Relaxed point defects in Cd2B2O5 (P-1)

Each is one defect in a periodic cell, named by the atoms that it adds and removes. Nearby atoms may have rearranged, and its site needn't be the most stable one. Unless it was free, the lattice is the bulk crystal's, which may come from another functional.

One interstitial B atom (B21Cd20O50, charge +3), loosely relaxed in r2SCAN:
91
Lattice="-7.1064 6.3638 -0.0196 0.1381 2.68 -9.5978 -10.1448 -6.3771 0.0144" pbc="T T T"
O -9.255 0.621 -9.009
O -5.714 0.573 -8.976
O -9.408 7.036 -9.035
O -6.057 7.009 -8.972
O -12.741 0.584 -8.896
Cd -12.931 4.601 -8.785
Cd -6.042 4.617 -8.765
Cd -9.551 4.679 -8.814
Cd -9.313 -1.769 -8.696
Cd -2.61 4.649 -8.638
B -9.271 1.495 -7.995
B -5.66 1.394 -7.886
B -2.166 1.412 -7.876
B -16.019 1.368 -7.839
B -12.644 1.41 -7.827
O -6.264 2.6 -7.79
O -9.823 2.688 -7.83
O -13.123 2.672 -7.711
O -2.583 2.685 -7.661
O -9.306 -3.692 -7.614
O -7.881 5.064 -7.355
O -11.276 5.12 -7.272
O -4.441 4.971 -7.155
O -11.015 -1.242 -6.986
O -7.508 -1.231 -7.019
O -8.605 0.998 -6.772
O -15.354 0.846 -6.699
O -1.527 0.887 -6.708
O -11.943 0.977 -6.661
O -4.951 0.98 -6.725
B -8.112 6.003 -6.393
B -4.431 -0.268 -6.333
B -7.859 -0.196 -6.322
B -11.12 -0.082 -6.337
B -4.657 5.996 -6.282
Cd -11.243 3.246 -6.084
Cd -10.863 -3.336 -5.979
Cd -14.629 2.989 -5.987
Cd -4.098 3.073 -5.952
Cd -7.425 3.386 -6.025
B -9.115 1.053 -5.329
O -10.313 0.258 -5.201
O -7.884 5.691 -5.082
O -4.241 -0.493 -5.003
O -7.917 0.144 -4.957
O -14.561 -0.484 -4.936
O -9.215 2.415 -4.843
O -12.894 3.302 -4.665
O -5.847 3.096 -4.615
O -2.352 3.419 -4.57
O -9.169 -3.003 -4.495
Cd -5.917 -0.437 -3.558
Cd -2.491 -0.372 -3.639
Cd -6.189 5.877 -3.594
Cd -12.987 -0.537 -3.493
B -9.227 2.676 -3.412
Cd -9.471 -0.732 -3.319
B -5.734 2.942 -3.271
B -12.697 3.018 -3.347
B -9.024 -3.418 -3.198
B -12.417 -3.333 -3.241
O -12.192 1.75 -3.008
O -15.578 1.708 -2.909
O -1.709 1.804 -2.929
O -9.466 3.851 -2.855
O -5.22 1.708 -2.838
O -8.942 1.503 -2.746
O -5.838 -2.391 -2.387
O -6.073 3.93 -2.399
O -12.828 -2.466 -2.281
O -9.353 -2.562 -2.183
O -11.242 -0.095 -1.989
O -7.835 6.317 -1.979
O -7.53 -0.097 -1.887
O -4.008 -0.031 -1.915
B -11.551 1.238 -1.853
O -14.541 -0.066 -1.85
B -8.052 1.142 -1.696
B -14.959 1.21 -1.721
B -4.51 1.221 -1.71
B -1.137 1.237 -1.746
Cd -7.841 4.336 -0.974
Cd -4.13 -1.996 -0.918
Cd -14.58 -2.035 -0.808
Cd -11.169 -2.049 -0.795
Cd -7.549 -2.048 -0.812
O -11.342 2.007 -0.751
O -7.876 1.994 -0.664
O -11.171 -4.425 -0.576
O -7.721 -4.376 -0.583
O -4.408 1.97 -0.583

O in place of one Cd atom (B20Cd19O51, charge -2), loosely relaxed in r2SCAN:
90
Lattice="-7.1064 6.3638 -0.0196 0.1381 2.68 -9.5978 -10.1448 -6.3771 0.0144" pbc="T T T"
O -5.882 6.918 -9.053
O -12.629 0.578 -8.958
O -5.75 0.663 -8.97
O -9.117 0.872 -9.028
O -9.441 6.954 -9.029
Cd -2.421 4.524 -8.774
Cd -5.983 4.592 -8.751
Cd -13.014 4.649 -8.715
Cd -9.484 4.704 -8.69
O -0.743 2.321 -8.627
B -2.048 1.558 -8.003
B -16.023 1.243 -7.915
B -12.486 1.372 -7.868
B -5.687 1.39 -7.831
B -8.995 1.481 -7.845
O -2.995 2.597 -7.823
O -9.745 -4.005 -7.7
O -12.967 2.635 -7.72
O -6.149 2.667 -7.682
O -9.434 2.762 -7.576
O -11.306 5.047 -7.204
O -7.759 5.195 -7.238
O -7.53 -1.344 -7.144
O -4.445 5.106 -7.14
O -11.292 -1.423 -7.006
O -15.234 1.027 -6.805
O -11.751 0.925 -6.744
O -8.346 0.905 -6.726
O -1.61 1.003 -6.691
O -5.126 0.856 -6.649
B -7.833 -0.337 -6.299
B -4.468 -0.332 -6.285
B -14.734 -0.228 -6.285
B -8.081 6.175 -6.336
B -11.346 -0.333 -6.228
Cd -4.278 3.079 -6.083
Cd -11.118 3.094 -6.019
Cd -14.529 3.159 -6.004
Cd -7.686 3.224 -6.017
Cd -11.045 -3.273 -5.849
O -4.196 -0.478 -4.963
O -14.5 -0.223 -4.961
O -7.834 5.989 -5.012
O -7.663 -0.475 -4.943
O -11.075 -0.354 -4.895
O -9.212 -3.27 -4.681
O -12.836 3.105 -4.62
O -9.4 3.173 -4.617
O -5.963 3.264 -4.637
O -2.676 3.372 -4.599
Cd -2.477 -0.455 -3.619
Cd -9.368 -0.37 -3.559
Cd -5.927 -0.408 -3.593
Cd -6.126 5.969 -3.62
Cd -12.818 -0.402 -3.549
B -9.009 -3.375 -3.338
B -12.607 2.997 -3.287
B -9.199 3.009 -3.288
B -5.751 3.064 -3.312
B -2.375 3.092 -3.306
O -1.818 1.843 -3.03
O -15.63 1.761 -2.897
O -8.629 1.787 -2.872
O -5.184 1.835 -2.924
O -12.072 1.773 -2.846
O -9.235 -2.344 -2.481
O -5.739 -2.339 -2.409
O -9.485 3.986 -2.395
O -6.023 4.029 -2.392
O -12.684 -2.328 -2.339
O -7.853 6.399 -2.089
O -4.099 0.034 -1.951
O -14.489 -0.003 -1.927
O -7.462 0.038 -1.887
B -1.148 1.328 -1.863
O -10.956 0 -1.841
B -14.867 1.306 -1.777
B -4.522 1.31 -1.777
B -11.413 1.269 -1.689
B -7.944 1.297 -1.726
Cd -14.414 -1.972 -0.878
Cd -7.581 -1.997 -0.888
Cd -7.803 4.473 -0.898
O -11.156 -4.304 -0.753
O -7.442 -4.236 -0.765
Cd -10.931 -2.071 -0.822
Cd -4.131 -1.924 -0.83
O -11.302 2.041 -0.582
O -7.825 2.065 -0.617
O -4.373 2.052 -0.648

O in place of one Cd atom (B20Cd19O51, charge -4), loosely relaxed in r2SCAN:
90
Lattice="-7.1064 6.3638 -0.0196 0.1381 2.68 -9.5978 -10.1448 -6.3771 0.0144" pbc="T T T"
O -5.663 0.669 -9.134
O -12.647 0.528 -8.989
O -9.236 0.561 -9.049
O -5.887 6.8 -9.027
O -9.276 6.979 -9.034
Cd -9.495 4.618 -8.738
Cd -2.645 4.582 -8.739
Cd -6.108 4.367 -8.637
Cd -12.904 4.687 -8.592
Cd -9.271 -1.773 -8.471
O -9.942 2.589 -7.982
B -2.116 1.349 -7.851
B -12.57 1.365 -7.898
B -9.346 1.367 -7.928
O -16.762 2.396 -7.895
O -12.93 2.642 -7.85
B -5.972 7.59 -7.895
B -5.974 1.046 -7.768
O -6.49 2.393 -7.657
O -2.541 2.624 -7.733
O -6.825 -0.079 -7.278
O -11.279 -1.375 -7.161
O -7.879 4.891 -7.19
O -4.443 4.926 -7.166
O -11.154 5.064 -7.132
O -4.7 0.987 -6.911
O -15.584 0.715 -6.687
O -12.025 0.85 -6.677
O -8.945 0.92 -6.694
O -8.717 7.12 -6.696
O -8.549 -1.518 -6.432
B -11.441 -0.362 -6.274
B -7.944 -0.247 -6.329
B -4.29 -0.204 -6.32
B -8.147 5.898 -6.308
B -4.728 5.96 -6.301
Cd -11.237 3.042 -6.092
Cd -4.143 2.946 -6.033
Cd -10.562 -3.138 -5.947
Cd -7.737 2.755 -5.87
O -14.547 -0.499 -4.967
O -11.154 -0.52 -4.952
O -4.151 -0.232 -4.972
O -7.575 0.153 -4.966
O -7.916 5.727 -4.981
O -5.913 3.236 -4.686
O -2.452 3.082 -4.64
O -9.503 3.188 -4.608
O -12.722 3.412 -4.573
O -9.726 -4.076 -4.222
Cd -9.283 -0.449 -3.759
Cd -5.97 -0.618 -3.743
Cd -6.201 6.236 -3.749
Cd -12.85 -0.417 -3.568
Cd -2.514 -0.426 -3.597
B -5.707 3.12 -3.359
B -9.248 3.032 -3.291
B -2.321 2.953 -3.313
B -12.575 3.051 -3.296
B -9.019 -3.641 -3.182
O -12.017 1.788 -2.962
O -8.72 1.806 -2.862
O -5.237 1.877 -2.896
O -1.977 1.696 -2.754
O -15.258 1.694 -2.716
O -9.107 -2.431 -2.55
O -5.92 4.173 -2.501
O -12.668 -2.387 -2.42
O -9.438 4.043 -2.385
O -5.799 -2.429 -2.29
O -10.898 -0.003 -1.989
O -4.218 -0.01 -1.996
O -7.583 -0.006 -1.939
O -7.689 6.408 -1.925
B -11.377 1.262 -1.803
B -8.007 1.262 -1.766
B -4.619 1.269 -1.792
B -1.123 1.274 -1.699
O -14.053 0.033 -1.641
B -14.689 1.223 -1.529
Cd -14.455 -2.025 -0.876
Cd -11 -1.958 -0.926
Cd -7.562 -1.996 -0.853
Cd -7.677 4.389 -0.916
Cd -4.079 -1.926 -0.822
O -11.281 2.007 -0.674
O -11.07 -4.327 -0.589
O -7.819 2.021 -0.646
O -4.475 1.956 -0.616
O -7.698 -4.397 -0.379

O in place of one Cd atom (B20Cd19O51, charge -3, atomic moments summing to 0.9 μB), loosely relaxed in r2SCAN:
90
Lattice="-7.1064 6.3638 -0.0196 0.1381 2.68 -9.5978 -10.1448 -6.3771 0.0144" pbc="T T T"
O -9.352 7.013 -9.053
O -12.646 0.498 -8.986
O -9.284 0.583 -8.977
O -5.797 0.605 -9.005
O -5.911 6.884 -9.04
Cd -9.528 4.626 -8.75
Cd -6.058 4.496 -8.695
Cd -2.609 4.622 -8.729
Cd -9.361 -1.816 -8.645
Cd -12.987 4.677 -8.522
B -16.081 1.283 -7.878
B -12.455 1.331 -7.91
B -2.154 1.39 -7.882
O -12.695 2.635 -7.88
O -9.573 -3.874 -7.82
B -9.238 1.333 -7.823
O -9.609 2.644 -7.752
B -5.77 1.181 -7.692
O -2.424 2.705 -7.742
O -6.2 2.547 -7.579
O -7.829 4.984 -7.269
O -4.376 5.003 -7.198
O -11.054 -1.386 -7.15
O -7.802 -1.421 -7.144
O -4.376 1.04 -7.073
O -11.127 5.058 -7.116
O -6.467 0.258 -6.734
O -15.538 0.771 -6.697
O -11.915 0.806 -6.697
O -8.685 7.175 -6.736
O -8.81 0.79 -6.618
B -4.214 -0.166 -6.352
B -8.13 5.951 -6.353
B -11.339 -0.399 -6.261
B -7.774 -0.235 -6.307
B -4.713 6.004 -6.314
Cd -4.28 3.025 -6.051
Cd -11.257 3.053 -6.061
Cd -10.872 -3.344 -5.987
Cd -7.798 2.987 -6.033
O -14.61 -0.524 -4.968
O -4.181 -0.124 -4.999
O -7.955 5.726 -5.029
O -11.18 -0.582 -4.926
O -7.771 -0.485 -4.914
O -2.608 3.078 -4.65
O -6.049 3.154 -4.677
O -9.496 3.173 -4.627
O -12.696 3.424 -4.508
O -9.816 -4.012 -4.247
Cd -5.97 -0.641 -3.735
Cd -6.259 6.184 -3.739
Cd -9.42 -0.473 -3.589
Cd -2.57 -0.496 -3.607
Cd -12.909 -0.421 -3.589
B -5.815 3.068 -3.353
B -2.427 2.943 -3.328
B -9.253 2.998 -3.309
B -9.129 -3.652 -3.169
B -12.595 3.04 -3.236
O -12.059 1.762 -2.911
O -8.679 1.781 -2.904
O -5.36 1.822 -2.875
O -2.084 1.676 -2.801
O -15.371 1.657 -2.743
O -9.223 -2.485 -2.454
O -5.985 4.139 -2.507
O -12.713 -2.388 -2.438
O -9.507 3.98 -2.389
O -5.863 -2.462 -2.227
O -4.302 -0.048 -1.986
O -7.8 6.381 -1.983
O -10.93 -0.002 -1.899
O -7.616 -0.028 -1.901
B -4.674 1.245 -1.795
B -8.012 1.254 -1.768
B -1.22 1.253 -1.764
O -14.103 0.021 -1.684
B -11.432 1.258 -1.743
B -14.731 1.215 -1.578
Cd -14.473 -2.042 -0.901
Cd -11.043 -2.012 -0.922
Cd -7.742 4.393 -0.934
Cd -7.624 -2.016 -0.849
Cd -4.182 -1.935 -0.779
O -11.131 -4.342 -0.663
O -7.849 2.031 -0.655
O -11.341 2.014 -0.62
O -4.464 1.964 -0.647
O -7.69 -4.388 -0.436

O in place of one Cd atom (B20Cd19O51, charge +1, atomic moments summing to 0.9 μB), loosely relaxed in r2SCAN:
90
Lattice="-7.1064 6.3638 -0.0196 0.1381 2.68 -9.5978 -10.1448 -6.3771 0.0144" pbc="T T T"
O -9.227 0.61 -9.013
O -5.744 0.646 -8.97
O -9.417 7.032 -9.04
O -5.924 7.002 -8.993
O -12.649 0.568 -8.945
Cd -9.498 4.691 -8.788
Cd -9.31 -1.798 -8.679
Cd -12.948 4.601 -8.713
Cd -2.599 4.628 -8.704
Cd -6.04 4.675 -8.71
B -12.441 1.364 -7.851
B -2.248 1.395 -7.866
B -9.121 1.453 -7.94
B -16.09 1.355 -7.808
B -5.627 1.413 -7.838
O -12.722 2.67 -7.75
O -9.577 2.71 -7.824
O -9.571 -3.783 -7.736
O -6.076 2.683 -7.687
O -2.724 2.655 -7.697
O -11.234 5.102 -7.293
O -11.035 -1.364 -7.205
O -7.606 -1.215 -7.173
O -7.838 5.054 -7.244
O -4.363 5.115 -7.217
O -8.433 1.004 -6.783
O -11.803 0.853 -6.678
O -5.011 0.892 -6.666
O -1.643 0.863 -6.7
O -15.604 0.821 -6.617
B -11.29 -0.386 -6.289
B -4.464 -0.353 -6.322
B -7.888 -0.193 -6.344
B -8.141 6.021 -6.33
B -4.734 6.063 -6.295
Cd -10.906 -3.316 -6.06
Cd -11.204 3.141 -6.115
Cd -7.738 3.165 -6.015
Cd -4.252 3.178 -6.01
O -7.262 -2.771 -5.008
O -4.331 -0.682 -5.002
O -11.086 -0.616 -4.961
O -14.625 -0.547 -4.957
O -7.673 -0.291 -5.005
O -7.943 5.828 -4.999
O -8.629 -3.116 -4.666
O -9.565 3.075 -4.679
O -2.441 3.135 -4.673
O -13.424 2.587 -4.603
O -6.013 3.17 -4.64
Cd -12.887 -0.497 -3.647
Cd -9.422 -0.351 -3.592
Cd -2.557 -0.405 -3.636
Cd -5.973 -0.339 -3.586
Cd -6.198 5.905 -3.632
B -9.286 3.002 -3.351
B -12.884 2.835 -3.28
B -5.775 3.021 -3.315
B -2.291 2.98 -3.329
B -8.779 -3.348 -3.228
O -12.152 1.724 -2.957
O -1.781 1.741 -2.895
O -15.488 1.77 -2.864
O -8.709 1.788 -2.908
O -5.214 1.789 -2.912
O -5.967 -2.421 -2.555
O -9.3 -2.38 -2.491
O -9.491 4.021 -2.47
O -12.723 -2.404 -2.426
O -6.009 4.002 -2.402
O -10.99 0.004 -1.912
O -7.586 0.008 -1.942
O -4.158 -0.015 -1.947
O -7.675 6.39 -1.933
O -14.39 0 -1.843
B -11.462 1.261 -1.779
B -8.015 1.297 -1.771
B -4.562 1.277 -1.76
B -1.074 1.273 -1.753
B -14.87 1.243 -1.683
Cd -11.078 -1.989 -0.871
Cd -4.152 -1.972 -0.914
Cd -7.771 4.422 -0.895
Cd -14.479 -1.992 -0.843
Cd -7.596 -1.922 -0.824
O -11.363 2.081 -0.707
O -7.852 2.057 -0.662
O -11.106 -4.329 -0.627
O -7.681 -4.309 -0.57
O -4.413 2.018 -0.639

O in place of one B atom (B19Cd20O51, charge +1), relaxed in r2SCAN:
90
Lattice="-7.1064 6.3638 -0.0196 0.1381 2.68 -9.5978 -10.1448 -6.3771 0.0144" pbc="T T T"
O -12.677 0.637 -8.96
O -9.191 0.561 -8.953
O -5.789 0.571 -8.965
O -9.407 6.996 -8.995
O -6.013 7.002 -8.999
Cd -12.895 4.562 -8.778
Cd -9.507 4.671 -8.753
Cd -9.355 -1.742 -8.708
Cd -6.08 4.635 -8.725
Cd -2.613 4.656 -8.696
O -9.944 2.624 -7.973
B -16.01 1.381 -7.867
B -9.274 1.442 -7.911
B -5.643 1.389 -7.882
B -2.136 1.398 -7.859
B -12.591 1.392 -7.833
O -9.285 -3.687 -7.662
O -13.109 2.644 -7.67
O -6.166 2.629 -7.743
O -2.57 2.672 -7.687
O -11.056 -1.296 -7.187
O -11.306 5.046 -7.195
O -7.871 4.982 -7.222
O -4.403 5.001 -7.187
O -7.588 -1.408 -7.087
O -4.857 0.964 -6.779
O -8.541 7.257 -6.756
O -15.379 0.839 -6.717
O -11.938 0.9 -6.677
O -8.74 1.204 -6.665
B -14.792 -0.372 -6.285
B -11.317 -0.306 -6.284
O -7.37 -0.314 -6.318
B -4.389 -0.28 -6.31
B -8.05 6.009 -6.328
Cd -10.943 -3.253 -5.993
Cd -11.179 3.101 -6.024
Cd -7.661 3.103 -5.976
Cd -4.219 3.072 -6.009
Cd -14.615 2.868 -5.906
O -7.566 -0.589 -5.02
O -14.541 -0.462 -4.961
O -11.087 -0.456 -4.957
O -4.178 -0.384 -4.975
O -7.805 5.853 -5.009
O -9.463 3.257 -4.665
O -9.247 -3.203 -4.576
O -5.958 3.125 -4.632
O -12.894 3.244 -4.618
O -2.525 3.2 -4.624
Cd -12.837 -0.463 -3.584
Cd -9.437 -0.447 -3.587
Cd -2.444 -0.425 -3.614
Cd -6.124 5.969 -3.595
Cd -5.809 -0.422 -3.512
B -12.678 3.022 -3.296
B -9.256 3.036 -3.344
B -5.763 3.009 -3.299
B -2.331 3.012 -3.298
B -9.034 -3.363 -3.246
O -8.712 1.788 -2.969
O -12.136 1.784 -2.918
O -1.8 1.772 -2.893
O -15.577 1.781 -2.848
O -5.23 1.784 -2.847
O -12.733 -2.385 -2.369
O -9.289 -2.36 -2.357
O -5.826 -2.367 -2.354
O -9.503 4.001 -2.413
O -6.022 4.019 -2.42
O -7.596 -0.009 -2.045
O -14.416 0.025 -1.875
O -11.02 0.008 -1.92
O -4.083 0.029 -1.869
O -7.749 6.386 -1.929
B -11.461 1.283 -1.778
B -8.029 1.273 -1.835
B -14.904 1.276 -1.704
B -4.543 1.301 -1.708
B -1.123 1.282 -1.749
Cd -14.5 -1.964 -0.867
Cd -11.059 -1.962 -0.854
Cd -7.593 -1.95 -0.863
Cd -7.801 4.388 -0.929
Cd -4.135 -1.954 -0.847
O -7.882 2 -0.697
O -11.32 2.056 -0.664
O -11.149 -4.326 -0.617
O -4.43 2.064 -0.591
O -7.696 -4.331 -0.549

O in place of one B atom (B19Cd20O51, charge -1), loosely relaxed in r2SCAN:
90
Lattice="-7.1064 6.3638 -0.0196 0.1381 2.68 -9.5978 -10.1448 -6.3771 0.0144" pbc="T T T"
O -12.707 0.623 -8.978
O -9.223 0.661 -9.001
O -9.429 6.979 -9.024
O -6.047 6.967 -8.985
O -5.833 0.574 -8.917
Cd -12.986 4.633 -8.705
Cd -9.555 4.62 -8.749
Cd -6.075 4.618 -8.708
Cd -2.606 4.661 -8.726
Cd -9.323 -1.67 -8.632
O -10.248 2.556 -8.098
B -16.07 1.375 -7.862
B -12.636 1.394 -7.851
B -2.158 1.368 -7.875
O -9.293 1.524 -7.823
O -9.414 -3.717 -7.709
B -5.83 1.268 -7.653
O -13.174 2.63 -7.719
O -5.939 2.702 -7.677
O -2.463 2.683 -7.73
O -7.612 -1.407 -7.152
O -11.085 -1.266 -7.183
O -7.929 4.904 -7.197
O -11.274 4.976 -7.161
O -4.345 5.091 -7.191
O -4.552 0.943 -6.871
O -8.629 7.179 -6.753
O -6.935 0.838 -6.699
O -15.418 0.886 -6.704
O -12.042 0.892 -6.669
B -7.434 -0.37 -6.269
B -14.785 -0.305 -6.282
B -11.366 -0.28 -6.285
B -4.29 -0.298 -6.308
B -8.125 5.939 -6.316
Cd -7.611 2.929 -6.062
Cd -4.226 3.074 -6.083
Cd -10.981 -3.262 -6.022
Cd -14.699 3.052 -5.977
Cd -11.243 3.059 -5.998
O -14.559 -0.405 -4.953
O -11.109 -0.406 -4.961
O -4.183 -0.448 -4.957
O -7.874 5.815 -4.993
O -7.672 -0.555 -4.937
O -9.413 2.981 -4.77
O -9.328 -3.223 -4.574
O -12.96 3.201 -4.618
O -5.937 3.229 -4.619
O -2.554 3.206 -4.631
Cd -9.398 -0.462 -3.603
Cd -12.852 -0.416 -3.59
Cd -5.933 -0.408 -3.591
Cd -2.494 -0.401 -3.576
Cd -6.165 5.923 -3.62
B -9.222 2.94 -3.417
B -12.721 3.034 -3.294
B -5.758 3.03 -3.301
B -2.344 3.04 -3.305
B -9.092 -3.369 -3.247
O -8.648 1.743 -2.933
O -12.186 1.794 -2.9
O -5.228 1.789 -2.883
O -1.806 1.805 -2.886
O -8.569 -4.611 -2.835
O -9.516 3.952 -2.556
O -9.297 -2.36 -2.351
O -12.743 -2.348 -2.383
O -5.839 -2.339 -2.369
O -6.046 4.003 -2.382
O -14.476 0.019 -1.893
O -7.517 0.019 -1.891
O -4.1 0.025 -1.88
O -11.009 0.053 -1.93
O -7.807 6.385 -1.929
B -11.491 1.313 -1.763
B -8.003 1.275 -1.762
B -14.972 1.273 -1.72
B -4.561 1.295 -1.735
B -1.128 1.304 -1.74
Cd -7.86 4.375 -0.951
Cd -14.535 -1.953 -0.852
Cd -11.087 -1.893 -0.838
Cd -7.584 -1.933 -0.819
Cd -4.238 -1.909 -0.766
O -11.123 -4.305 -0.616
O -7.744 -4.325 -0.586
O -7.915 2.049 -0.643
O -11.38 2.079 -0.647
O -4.439 2.065 -0.62

Cd in place of one O atom (B20Cd21O49, charge +2), loosely relaxed in r2SCAN:
90
Lattice="-7.1064 6.3638 -0.0196 0.1381 2.68 -9.5978 -10.1448 -6.3771 0.0144" pbc="T T T"
O -9.283 0.662 -8.987
O -9.399 7.039 -9.006
O -5.96 7.025 -9.027
O -12.681 0.633 -8.934
O -5.807 0.619 -8.921
Cd -6.039 4.63 -8.779
Cd -9.534 4.678 -8.798
Cd -9.357 -1.764 -8.72
Cd -12.963 4.594 -8.749
Cd -2.628 4.667 -8.716
B -16.004 1.386 -7.876
B -9.231 1.43 -7.881
B -2.233 1.475 -7.88
B -12.532 1.388 -7.816
B -5.709 1.401 -7.812
O -9.339 -3.709 -7.653
O -6.248 2.64 -7.654
O -9.54 2.728 -7.696
O -2.794 2.692 -7.748
O -13.002 2.657 -7.629
O -7.825 5.261 -7.389
O -11.071 -1.338 -7.193
O -4.439 5.007 -7.226
O -11.303 5.072 -7.242
O -7.654 -1.371 -7.028
O -8.754 0.79 -6.679
O -15.358 0.856 -6.719
O -11.819 0.903 -6.687
O -5.002 0.926 -6.668
O -1.538 1.041 -6.713
B -7.995 -0.293 -6.393
B -8.072 6.178 -6.403
B -11.292 -0.342 -6.286
B -4.422 -0.312 -6.305
B -4.68 5.997 -6.324
Cd -7.797 3.477 -6.151
Cd -14.588 2.931 -5.977
Cd -11.189 3.142 -5.995
Cd -4.276 3.115 -6.002
Cd -10.926 -3.228 -5.949
O -7.838 5.87 -5.098
O -14.602 -0.555 -4.983
O -11.079 -0.53 -4.958
O -4.161 -0.498 -4.984
Cd -7.172 1.032 -4.72
O -9.404 3.133 -4.687
O -9.165 -3.121 -4.566
O -6.15 3.011 -4.634
O -2.567 3.172 -4.64
O -12.903 3.24 -4.535
Cd -9.397 -0.593 -3.58
Cd -12.863 -0.472 -3.624
Cd -2.439 -0.399 -3.614
Cd -6.162 6.031 -3.615
Cd -5.745 -0.791 -3.481
B -9.198 3.031 -3.349
B -5.799 3.016 -3.291
B -2.362 3.005 -3.311
B -8.976 -3.376 -3.239
B -12.678 2.892 -3.231
O -8.547 1.827 -2.956
O -12.083 1.671 -2.938
O -15.518 1.76 -2.884
O -5.266 1.787 -2.882
O -1.833 1.767 -2.894
O -5.993 4.068 -2.477
O -12.744 -2.375 -2.398
O -9.507 3.992 -2.446
O -9.27 -2.432 -2.308
O -5.847 -2.572 -2.217
O -7.57 -0.032 -1.973
O -7.758 6.386 -1.96
O -14.359 0.027 -1.87
O -10.872 -0.016 -1.899
O -4.167 -0.026 -1.926
B -11.412 1.216 -1.766
B -7.975 1.253 -1.775
B -4.585 1.263 -1.756
B -1.139 1.282 -1.755
B -14.877 1.264 -1.706
Cd -14.484 -1.962 -0.878
Cd -11.095 -1.989 -0.883
Cd -7.792 4.406 -0.914
Cd -7.628 -1.958 -0.8
Cd -4.137 -1.976 -0.799
O -11.352 2.004 -0.654
O -7.87 2.011 -0.661
O -11.166 -4.341 -0.619
O -4.426 2.031 -0.649
O -7.727 -4.346 -0.547

Cd in place of one O atom (B20Cd21O49, charge +4), loosely relaxed in r2SCAN:
90
Lattice="-7.1064 6.3638 -0.0196 0.1381 2.68 -9.5978 -10.1448 -6.3771 0.0144" pbc="T T T"
Cd -9.421 -2.204 -8.953
O -9.344 7.036 -9.049
O -5.925 7.021 -9.003
O -12.629 0.666 -8.928
O -5.812 0.698 -8.939
Cd -12.96 4.588 -8.757
Cd -6.054 4.609 -8.815
Cd -9.49 4.691 -8.804
Cd -2.662 4.644 -8.689
O -8.88 0.511 -8.466
B -2.329 1.479 -7.927
O -3.085 2.594 -7.872
B -15.989 1.325 -7.819
B -12.476 1.404 -7.794
B -5.858 1.428 -7.798
O -9.379 -3.791 -7.552
O -12.959 2.667 -7.579
O -6.378 2.664 -7.618
O -9.493 2.778 -7.562
B -9.08 1.553 -7.508
O -7.825 5.386 -7.421
O -7.744 -1.386 -7.257
B -8.331 -0.234 -7.332
O -4.46 5.011 -7.264
O -11.04 -1.368 -7.239
O -11.305 5.149 -7.229
O -15.317 0.845 -6.672
O -11.732 0.9 -6.7
O -1.632 1.143 -6.738
O -5.416 0.804 -6.565
O -8.592 0.776 -6.355
B -8.121 6.304 -6.441
B -11.282 -0.381 -6.321
B -4.597 -0.334 -6.273
B -4.68 5.965 -6.32
Cd -14.584 2.978 -5.98
Cd -11.208 3.186 -5.953
Cd -4.226 3.162 -6.008
Cd -7.689 3.734 -6.025
Cd -10.858 -3.195 -5.877
O -7.875 5.999 -5.124
O -14.635 -0.659 -4.986
O -11.128 -0.608 -4.985
O -4.336 -0.488 -4.94
Cd -6.971 1.172 -4.88
O -2.525 3.15 -4.657
O -9.383 3.292 -4.708
O -6.033 3.131 -4.624
O -9.064 -2.879 -4.473
O -12.898 3.195 -4.487
Cd -12.907 -0.472 -3.647
Cd -2.477 -0.431 -3.635
Cd -6.171 6.035 -3.611
Cd -9.557 -0.651 -3.534
Cd -5.719 -0.825 -3.358
B -9.143 3.061 -3.393
B -2.366 2.995 -3.322
B -5.764 3.054 -3.26
B -8.926 -3.314 -3.176
B -12.64 2.834 -3.193
O -8.435 1.834 -3.139
O -12.02 1.617 -2.897
O -1.888 1.736 -2.893
O -15.449 1.811 -2.944
O -5.309 1.778 -2.881
O -12.736 -2.37 -2.422
O -9.446 3.943 -2.416
O -5.989 4.076 -2.426
O -7.593 -0.127 -2.278
O -5.805 -2.642 -2.162
O -9.307 -2.48 -2.159
B -7.945 1.187 -1.957
O -14.38 0.019 -1.919
O -4.142 -0.011 -1.92
O -7.718 6.412 -1.938
O -10.797 -0.03 -1.762
B -14.861 1.266 -1.758
B -4.576 1.277 -1.759
B -1.175 1.277 -1.772
B -11.374 1.197 -1.695
Cd -14.453 -1.946 -0.859
Cd -7.752 4.376 -0.918
Cd -11.124 -2.036 -0.849
Cd -7.588 -1.995 -0.827
Cd -4.108 -1.957 -0.759
O -7.87 1.812 -0.772
O -4.423 2.057 -0.665
O -7.748 -4.375 -0.575
O -11.225 -4.333 -0.627
O -11.346 2.005 -0.597
